Relaxed structures from a DFT study of BHOH adsorbed on Mo(110)

They can include metastable forms and reference structures, such as a clean host or a free molecule. Learned potentials proposed many of the starting structures, and made any amorphous part.

A slab (BH2Mo64O), relaxed in rev-vdW-DF2 with the first 32 atoms held:
68
Lattice="10.9074 0 0 -3.6358 10.2836 0 0 0 22.5" pbc="T T F"
Mo 0 0 6
Mo 2.727 0 6
Mo 5.454 0 6
Mo 8.181 0 6
Mo -0.909 2.571 6
Mo 1.818 2.571 6
Mo 4.545 2.571 6
Mo 7.272 2.571 6
Mo -1.818 5.142 6
Mo 0.909 5.142 6
Mo 3.636 5.142 6
Mo 6.363 5.142 6
Mo -2.727 7.713 6
Mo 0 7.713 6
Mo 2.727 7.713 6
Mo 5.454 7.713 6
Mo 0.909 1.285 8.226
Mo 3.636 1.285 8.226
Mo 6.363 1.285 8.226
Mo 9.089 1.285 8.226
Mo 0 3.856 8.226
Mo 2.727 3.856 8.226
Mo 5.454 3.856 8.226
Mo 8.181 3.856 8.226
Mo -0.909 6.427 8.226
Mo 1.818 6.427 8.226
Mo 4.545 6.427 8.226
Mo 7.272 6.427 8.226
Mo -1.818 8.998 8.226
Mo 0.909 8.998 8.226
Mo 3.636 8.998 8.226
Mo 6.363 8.998 8.226
Mo 4.535 10.269 10.44
Mo 2.725 0.003 10.463
Mo 5.45 0.003 10.466
Mo 10.903 0.001 10.469
Mo -0.906 2.58 10.451
Mo 1.817 2.571 10.471
Mo 4.547 2.572 10.459
Mo 7.275 2.565 10.466
Mo -1.818 5.146 10.468
Mo 0.915 5.148 10.459
Mo 3.637 5.143 10.465
Mo 6.368 5.142 10.465
Mo -2.727 7.715 10.458
Mo 0.002 7.716 10.463
Mo 2.728 7.716 10.467
Mo 5.458 7.711 10.466
Mo 0.945 1.292 12.611
Mo 3.634 1.291 12.607
Mo 6.344 1.296 12.595
Mo 0.024 3.871 12.621
Mo 2.738 3.854 12.605
Mo 5.464 3.859 12.6
Mo 8.188 3.876 12.631
Mo -0.928 6.44 12.599
Mo 1.815 6.417 12.605
Mo 4.54 6.429 12.598
Mo 7.277 6.427 12.609
Mo -1.816 9.007 12.604
Mo 0.909 8.994 12.598
Mo 3.639 9.001 12.591
Mo 6.377 8.987 12.595
Mo 9.096 1.306 12.656
B 9.631 2.657 14.3
H 9.396 1.351 14.474
O -1.025 3.172 15.547
H -0.947 4.142 15.566

A slab (BH2Mo64O), relaxed in rev-vdW-DF2 with the first 32 atoms held:
68
Lattice="10.9074 0 0 -3.6358 10.2836 0 0 0 22.5" pbc="T T F"
Mo 0 0 6
Mo 2.727 0 6
Mo 5.454 0 6
Mo 8.181 0 6
Mo -0.909 2.571 6
Mo 1.818 2.571 6
Mo 4.545 2.571 6
Mo 7.272 2.571 6
Mo -1.818 5.142 6
Mo 0.909 5.142 6
Mo 3.636 5.142 6
Mo 6.363 5.142 6
Mo -2.727 7.713 6
Mo 0 7.713 6
Mo 2.727 7.713 6
Mo 5.454 7.713 6
Mo 0.909 1.285 8.226
Mo 3.636 1.285 8.226
Mo 6.363 1.285 8.226
Mo 9.089 1.285 8.226
Mo 0 3.856 8.226
Mo 2.727 3.856 8.226
Mo 5.454 3.856 8.226
Mo 8.181 3.856 8.226
Mo -0.909 6.427 8.226
Mo 1.818 6.427 8.226
Mo 4.545 6.427 8.226
Mo 7.272 6.427 8.226
Mo -1.818 8.998 8.226
Mo 0.909 8.998 8.226
Mo 3.636 8.998 8.226
Mo 6.363 8.998 8.226
Mo 4.535 2.558 10.447
Mo -0.001 0.003 10.466
Mo 2.727 0 10.47
Mo 8.181 0 10.456
Mo 1.813 2.574 10.466
Mo 7.265 2.571 10.467
Mo 9.996 2.575 10.46
Mo 0.91 5.142 10.457
Mo 3.639 5.137 10.47
Mo 6.366 5.15 10.452
Mo 9.086 5.145 10.471
Mo -2.722 7.718 10.466
Mo 0.004 7.713 10.463
Mo 2.732 7.711 10.461
Mo 5.459 7.711 10.473
Mo 1.823 10.281 10.465
Mo 0.907 1.288 12.597
Mo 3.636 1.285 12.596
Mo 6.377 1.265 12.591
Mo 9.087 1.296 12.605
Mo -0.013 3.862 12.612
Mo 2.697 3.861 12.593
Mo 8.204 3.85 12.597
Mo -0.88 6.427 12.595
Mo 1.825 6.428 12.605
Mo 4.536 6.437 12.612
Mo -1.808 9.007 12.603
Mo 0.911 8.997 12.597
Mo 3.643 8.987 12.609
Mo 6.348 9.028 12.594
Mo 5.457 3.858 12.67
Mo 7.304 6.462 12.655
B 6.223 5.147 14.183
H 5.675 4.018 14.559
O 6.823 6.01 15.114
H 7.566 5.625 15.617

A slab (BH2Mo64O), relaxed in rev-vdW-DF2 with the first 32 atoms held:
68
Lattice="10.9074 0 0 -3.6358 10.2836 0 0 0 22.5" pbc="T T F"
Mo 0 0 6
Mo 2.727 0 6
Mo 5.454 0 6
Mo 8.181 0 6
Mo -0.909 2.571 6
Mo 1.818 2.571 6
Mo 4.545 2.571 6
Mo 7.272 2.571 6
Mo -1.818 5.142 6
Mo 0.909 5.142 6
Mo 3.636 5.142 6
Mo 6.363 5.142 6
Mo -2.727 7.713 6
Mo 0 7.713 6
Mo 2.727 7.713 6
Mo 5.454 7.713 6
Mo 0.909 1.285 8.226
Mo 3.636 1.285 8.226
Mo 6.363 1.285 8.226
Mo 9.089 1.285 8.226
Mo 0 3.856 8.226
Mo 2.727 3.856 8.226
Mo 5.454 3.856 8.226
Mo 8.181 3.856 8.226
Mo -0.909 6.427 8.226
Mo 1.818 6.427 8.226
Mo 4.545 6.427 8.226
Mo 7.272 6.427 8.226
Mo -1.818 8.998 8.226
Mo 0.909 8.998 8.226
Mo 3.636 8.998 8.226
Mo 6.363 8.998 8.226
Mo 5.463 7.727 10.44
Mo 8.176 0.002 10.466
Mo 1.812 2.564 10.459
Mo 4.545 2.566 10.468
Mo 7.266 2.57 10.465
Mo 9.997 2.57 10.465
Mo 0.909 5.141 10.471
Mo 3.633 5.133 10.451
Mo 6.359 5.148 10.466
Mo 9.087 5.141 10.459
Mo -2.723 7.71 10.466
Mo 0.002 7.71 10.463
Mo 2.731 7.711 10.469
Mo -0.91 10.281 10.463
Mo 1.818 10.281 10.458
Mo 7.27 10.28 10.467
Mo 0.912 1.295 12.605
Mo 3.655 1.273 12.598
Mo 6.358 1.285 12.609
Mo 9.095 1.284 12.598
Mo 2.703 3.842 12.621
Mo 5.446 3.836 12.631
Mo -0.011 3.859 12.605
Mo 8.171 3.854 12.6
Mo -0.907 6.422 12.607
Mo 1.782 6.42 12.611
Mo 7.29 6.416 12.595
Mo -1.818 9.003 12.598
Mo 0.907 8.989 12.604
Mo 3.621 9.009 12.595
Mo 6.36 8.995 12.591
Mo 4.538 6.406 12.656
B 4.01 5.053 14.3
H 4.241 6.36 14.475
O 3.765 4.536 15.547
H 3.691 3.566 15.565

A slab (BH2Mo64O), relaxed in rev-vdW-DF2 with the first 32 atoms held:
68
Lattice="10.9074 0 0 -3.6358 10.2836 0 0 0 22.5" pbc="T T F"
Mo 0 0 6
Mo 2.727 0 6
Mo 5.454 0 6
Mo 8.181 0 6
Mo -0.909 2.571 6
Mo 1.818 2.571 6
Mo 4.545 2.571 6
Mo 7.272 2.571 6
Mo -1.818 5.142 6
Mo 0.909 5.142 6
Mo 3.636 5.142 6
Mo 6.363 5.142 6
Mo -2.727 7.713 6
Mo 0 7.713 6
Mo 2.727 7.713 6
Mo 5.454 7.713 6
Mo 0.909 1.285 8.226
Mo 3.636 1.285 8.226
Mo 6.363 1.285 8.226
Mo 9.089 1.285 8.226
Mo 0 3.856 8.226
Mo 2.727 3.856 8.226
Mo 5.454 3.856 8.226
Mo 8.181 3.856 8.226
Mo -0.909 6.427 8.226
Mo 1.818 6.427 8.226
Mo 4.545 6.427 8.226
Mo 7.272 6.427 8.226
Mo -1.818 8.998 8.226
Mo 0.909 8.998 8.226
Mo 3.636 8.998 8.226
Mo 6.363 8.998 8.226
Mo 3.626 5.129 10.447
Mo 0.005 0.005 10.466
Mo 2.731 0 10.462
Mo -0.91 2.574 10.466
Mo 1.818 2.571 10.47
Mo 4.55 2.569 10.464
Mo 7.272 2.571 10.456
Mo 0.904 5.145 10.467
Mo 6.356 5.142 10.467
Mo 9.087 5.145 10.46
Mo 0.001 7.713 10.457
Mo 2.729 7.708 10.469
Mo 5.456 7.721 10.453
Mo 8.177 7.716 10.471
Mo 1.824 10.282 10.461
Mo 4.55 10.282 10.472
Mo 0.92 1.294 12.603
Mo 3.638 1.285 12.597
Mo 6.37 1.274 12.609
Mo 9.075 1.315 12.594
Mo 5.467 3.838 12.591
Mo -0.002 3.858 12.597
Mo 2.728 3.856 12.596
Mo 8.178 3.866 12.606
Mo -0.922 6.433 12.613
Mo 1.788 6.431 12.593
Mo 7.3 6.42 12.595
Mo -1.79 8.999 12.596
Mo 0.915 8.999 12.605
Mo 3.624 9.007 12.613
Mo 4.548 6.431 12.669
Mo 6.398 9.032 12.655
B 5.277 7.744 14.185
H 4.806 6.582 14.558
O 5.889 8.603 15.111
H 6.607 8.201 15.638

A slab (BH2Mo64O), relaxed in rev-vdW-DF2 with the first 32 atoms held:
68
Lattice="10.9074 0 0 -3.6358 10.2836 0 0 0 22.5" pbc="T T F"
Mo 0 0 6
Mo 2.727 0 6
Mo 5.454 0 6
Mo 8.181 0 6
Mo -0.909 2.571 6
Mo 1.818 2.571 6
Mo 4.545 2.571 6
Mo 7.272 2.571 6
Mo -1.818 5.142 6
Mo 0.909 5.142 6
Mo 3.636 5.142 6
Mo 6.363 5.142 6
Mo -2.727 7.713 6
Mo 0 7.713 6
Mo 2.727 7.713 6
Mo 5.454 7.713 6
Mo 0.909 1.285 8.226
Mo 3.636 1.285 8.226
Mo 6.363 1.285 8.226
Mo 9.089 1.285 8.226
Mo 0 3.856 8.226
Mo 2.727 3.856 8.226
Mo 5.454 3.856 8.226
Mo 8.181 3.856 8.226
Mo -0.909 6.427 8.226
Mo 1.818 6.427 8.226
Mo 4.545 6.427 8.226
Mo 7.272 6.427 8.226
Mo -1.818 8.998 8.226
Mo 0.909 8.998 8.226
Mo 3.636 8.998 8.226
Mo 6.363 8.998 8.226
Mo 1.81 2.562 10.449
Mo 3.642 5.152 10.449
Mo 0.002 0.003 10.471
Mo 5.453 0.002 10.458
Mo 8.18 0 10.464
Mo 4.542 2.573 10.472
Mo 7.269 2.571 10.458
Mo 9.987 2.57 10.464
Mo 0.918 5.135 10.467
Mo 6.367 5.138 10.463
Mo 9.086 5.139 10.456
Mo 0.001 7.716 10.456
Mo 2.723 7.723 10.465
Mo 5.452 7.71 10.471
Mo 8.178 7.714 10.463
Mo -0.904 10.281 10.463
Mo 0.927 1.267 12.593
Mo 3.651 1.257 12.6
Mo 6.375 1.276 12.601
Mo 9.094 1.3 12.596
Mo -0.022 3.871 12.611
Mo 5.485 3.852 12.6
Mo 8.182 3.866 12.611
Mo -0.92 6.435 12.588
Mo 1.795 6.442 12.613
Mo 4.568 6.415 12.593
Mo 7.279 6.433 12.607
Mo -1.821 8.989 12.607
Mo 0.9 8.994 12.611
Mo 3.624 8.988 12.596
Mo 6.358 9.001 12.608
Mo 2.743 3.845 12.682
B 1.68 4.575 14.386
H 2.785 3.811 14.531
O 1.19 4.909 15.607
H 0.384 5.454 15.579
